Relaxed crystal structures

ThClF3 (Pnma), relaxed in r2SCAN+rVV10:
{"group": "Pnma", "cell": {"a": 8.25, "b": 3.974, "c": 9.897}, "sites": [["Th", "4c", 0.8602, 0.25, 0.8506], ["F", "4c", 0.9671, 0.25, 0.0731], ["F", "4c", 0.0978, 0.25, 0.7334], ["F", "4c", 0.1627, 0.25, 0.2657], ["Cl", "4c", 0.3188, 0.25, -0.0032]]}

ThBrF3 (Pnma), relaxed in r2SCAN+rVV10:
{"group": "Pnma", "cell": {"a": 8.342, "b": 4.015, "c": 10.191}, "sites": [["Th", "4c", 0.8738, 0.25, 0.8476], ["F", "4c", 0.9652, 0.25, 0.0699], ["F", "4c", 0.1116, 0.25, 0.7376], ["F", "4c", 0.1494, 0.25, 0.2623], ["Br", "4c", 0.3253, 0.25, 0.9975]]}

ThIF3 (Pnma), relaxed in r2SCAN+rVV10:
{"group": "Pnma", "cell": {"a": 8.566, "b": 4.085, "c": 10.607}, "sites": [["Th", "4c", 0.8956, 0.25, 0.8438], ["F", "4c", 0.9642, 0.25, 0.0659], ["F", "4c", 0.1283, 0.25, 0.7401], ["F", "4c", 0.13, 0.25, 0.2575], ["I", "4c", 0.3262, 0.25, 0.9982]]}

MgBe2N2 (Pnma), relaxed in r2SCAN+rVV10:
{"group": "Pnma", "cell": {"a": 7.119, "b": 2.887, "c": 7.373}, "sites": [["Mg", "4c", 0.2643, 0.25, 0.3233], ["Be", "4c", 0.0437, 0.25, 0.6042], ["Be", "4c", 0.0954, 0.25, 0.0561], ["N", "4c", 0.4931, 0.25, 0.6627], ["N", "4c", 0.3374, 0.25, 0.0326]]}
